Relaxed point defects in PaMg2Au3O6 (P6322)

Each is one defect in a periodic cell, named by the atoms that it adds and removes. Nearby atoms may have rearranged, and its site needn't be the most stable one. Unless it was free, the lattice is the bulk crystal's, which may come from another functional.

Au in place of one Mg atom (Au19Mg11O36Pa6, charge -1), loosely relaxed in r2SCAN:
72
Lattice="8.4897 4.9015 0 0 9.803 0 0 0 12.1562" pbc="T T T"
Au 4.69 8.201 0.009
Au 7.534 9.761 0.006
Au 4.756 11.455 0.008
O 7.243 6.691 1.93
O 2.167 9.992 1.934
O 7.563 12.723 1.929
O 1.969 3.282 2.013
O 4.674 4.968 2.014
O 1.857 6.467 2.016
O 4.7 8.218 2.047
O 7.515 9.767 2.045
O 4.762 11.429 2.047
Au 0.004 0.002 2.977
Mg 2.954 1.707 3.042
Pa 0.001 3.173 3.045
Mg 2.832 4.903 3.035
Mg 0.001 6.393 3.04
Mg 5.54 6.608 3.041
Pa 2.744 8.219 3.048
Mg 5.66 9.804 3.045
Pa 5.746 13.119 3.046
O 3.79 3.316 4.037
O 0.979 4.87 4.036
O 3.729 6.521 4.036
O 1.245 1.781 4.144
O 6.358 5.093 4.133
O 0.913 7.843 4.142
O 6.521 8.177 4.068
O 3.82 9.869 4.068
O 6.634 11.36 4.069
Au 1.044 1.682 6.136
Au 3.808 3.303 6.075
Au 0.95 4.864 6.074
Au 6.531 4.968 6.126
Au 3.735 6.541 6.073
Au 0.922 8.061 6.133
Au 6.584 8.184 6.094
Au 3.798 9.81 6.093
Au 6.59 11.402 6.094
O 0.867 1.633 8.15
O 3.814 3.332 8.119
O 0.974 4.838 8.118
O 6.643 4.836 8.143
O 3.701 6.538 8.118
O 0.978 8.236 8.148
O 6.635 8.236 8.132
O 3.815 9.742 8.133
O 6.528 11.426 8.133
Mg 0.001 0.001 9.114
Pa 2.834 1.639 9.117
Mg 0.001 3.268 9.119
Mg 5.66 3.269 9.113
Mg 2.83 4.905 9.106
Pa 0 6.53 9.118
Pa 5.657 6.539 9.115
Mg 2.829 8.171 9.118
Mg 5.659 9.802 9.132
O 1.858 3.341 10.105
O 4.675 4.843 10.105
O 1.959 6.533 10.106
O 7.626 6.532 10.085
O 4.678 8.231 10.12
O 1.845 9.739 10.086
O 7.513 9.738 10.118
O 4.789 11.445 10.118
O 7.507 13.143 10.083
Au 1.912 3.301 12.144
Au 4.698 4.913 12.143
Au 1.894 6.519 12.146
Au 7.449 6.578 12.098
Au 1.978 9.878 12.099
Au 7.553 12.959 12.095

Au in place of one Pa atom (Au19Mg12O36Pa5, charge -4), loosely relaxed in r2SCAN:
72
Lattice="8.4897 4.9015 0 0 9.803 0 0 0 12.1562" pbc="T T T"
Au 4.744 4.948 0.004
Au 4.677 11.389 0.007
Au 7.578 13.165 0.008
Au 7.552 6.574 0.074
O 2.401 3.28 1.863
O 7.233 10.363 1.882
O 4.775 5.023 2.029
O 1.889 6.543 2.01
O 4.718 8.156 2.009
O 1.871 9.809 1.99
O 4.618 11.336 2.033
O 7.65 13.231 2.029
O 7.507 6.517 2.083
Pa 5.665 13.018 2.931
Mg 2.737 1.703 3.023
Mg 2.765 4.852 2.989
Mg 0.017 6.419 3.019
Au 8.483 8.171 3.024
Mg 8.479 5.027 3.068
Mg 5.723 6.571 3.081
Pa 2.837 8.215 3.141
Mg 5.757 9.728 3.057
O 0.974 4.914 3.984
O 3.713 6.401 4.038
O 3.873 9.903 4.04
O 3.782 3.275 4.063
O 6.603 4.891 4.066
O 0.856 8.017 4.057
O 6.625 11.431 4.095
O 1.255 1.107 4.204
O 6.076 8.137 4.211
Au 0.928 4.86 5.994
Au 1.032 1.453 6.122
Au 3.8 3.284 6.08
Au 6.614 4.887 6.088
Au 3.717 6.471 6.064
Au 0.914 8.097 6.078
Au 6.429 8.128 6.131
Au 3.822 9.831 6.065
Au 6.588 11.439 6.107
O 3.829 3.346 8.127
O 6.646 4.844 8.142
O 0.967 4.859 8.074
O 3.707 6.537 8.124
O 0.978 8.233 8.129
O 3.814 9.747 8.131
O 6.515 11.445 8.149
O 0.84 1.642 8.168
O 6.651 8.234 8.178
Pa 2.816 1.647 9.09
Mg 0 3.275 9.117
Mg 5.659 3.273 9.136
Mg 2.828 4.909 9.082
Mg 8.486 4.912 9.137
Pa 0 6.525 9.113
Pa 5.676 6.549 9.132
Mg 2.832 8.175 9.099
Mg 5.66 9.807 9.132
O 1.845 3.353 10.036
O 4.681 4.848 10.105
O 1.97 6.535 10.092
O 4.666 8.243 10.104
O 1.855 9.74 10.083
O 7.531 9.737 10.084
O 4.769 11.442 10.098
O 7.515 13.146 10.107
O 7.609 6.544 10.153
Au 2.057 3.289 12.089
Au 1.897 6.538 12.144
Au 4.699 8.174 12.15
Au 1.882 9.791 12.13
Au 7.462 9.998 12.127

Au in place of one Pa atom (Au19Mg12O36Pa5, charge -2), loosely relaxed in r2SCAN:
72
Lattice="8.4897 4.9015 0 0 9.803 0 0 0 12.1562" pbc="T T T"
Au 4.694 4.914 0.002
Au 1.899 6.501 0
Au 4.65 11.452 0.002
Au 7.571 13.169 0.004
Au 1.807 3.259 0.052
Au 7.602 6.608 0.061
O 7.273 10.305 1.849
O 4.681 4.988 2.032
O 1.88 6.477 2.036
O 4.779 8.151 2.032
O 1.889 9.815 2.012
O 4.555 11.446 2.03
O 7.638 13.23 2.033
O 1.833 3.226 2.088
O 7.623 6.575 2.092
Au 0.005 3.269 3.042
Mg 2.746 4.856 3.039
Mg 5.756 6.594 3.037
Mg 5.74 9.799 2.963
Mg 8.47 11.372 2.974
Pa 5.674 13.072 2.983
Mg 0.034 0.08 3.105
Mg 2.763 1.652 3.104
Pa 2.827 8.183 3.089
O 3.723 3.296 4.04
O 0.879 4.875 3.989
O 6.619 4.975 4.043
O 3.82 6.464 4.043
O 0.865 8.026 4.048
O 6.666 8.228 3.984
O 3.947 9.809 4.039
O 6.612 11.435 4.062
O 1.24 1.147 4.226
Au 0.898 4.82 6.026
Au 6.679 8.193 6.017
Au 3.764 3.294 6.077
Au 6.611 4.918 6.076
Au 3.773 6.507 6.072
Au 0.929 8.087 6.077
Au 3.857 9.776 6.068
Au 6.583 11.455 6.085
Au 1.042 1.442 6.156
O 3.799 3.334 8.125
O 0.979 4.836 8.091
O 6.636 4.844 8.125
O 3.702 6.531 8.118
O 0.972 8.219 8.125
O 6.625 8.206 8.078
O 3.805 9.744 8.121
O 6.516 11.448 8.126
O 0.842 1.642 8.191
Pa 2.815 1.639 9.121
Mg 5.653 3.271 9.125
Mg 2.822 4.898 9.115
Mg 8.48 4.902 9.142
Pa 5.663 6.543 9.116
Mg 2.826 8.166 9.108
Mg 8.483 8.17 9.116
Mg 5.653 9.8 9.093
Pa 8.484 11.423 9.108
O 7.506 9.72 10.042
O 1.851 3.334 10.142
O 4.678 4.847 10.113
O 1.952 6.527 10.106
O 4.679 8.235 10.107
O 1.851 9.726 10.104
O 4.771 11.44 10.109
O 7.511 13.135 10.108
O 7.584 6.551 10.156
Au 1.894 9.775 12.145
Au 7.448 9.991 12.077
Au 4.729 8.165 12.154
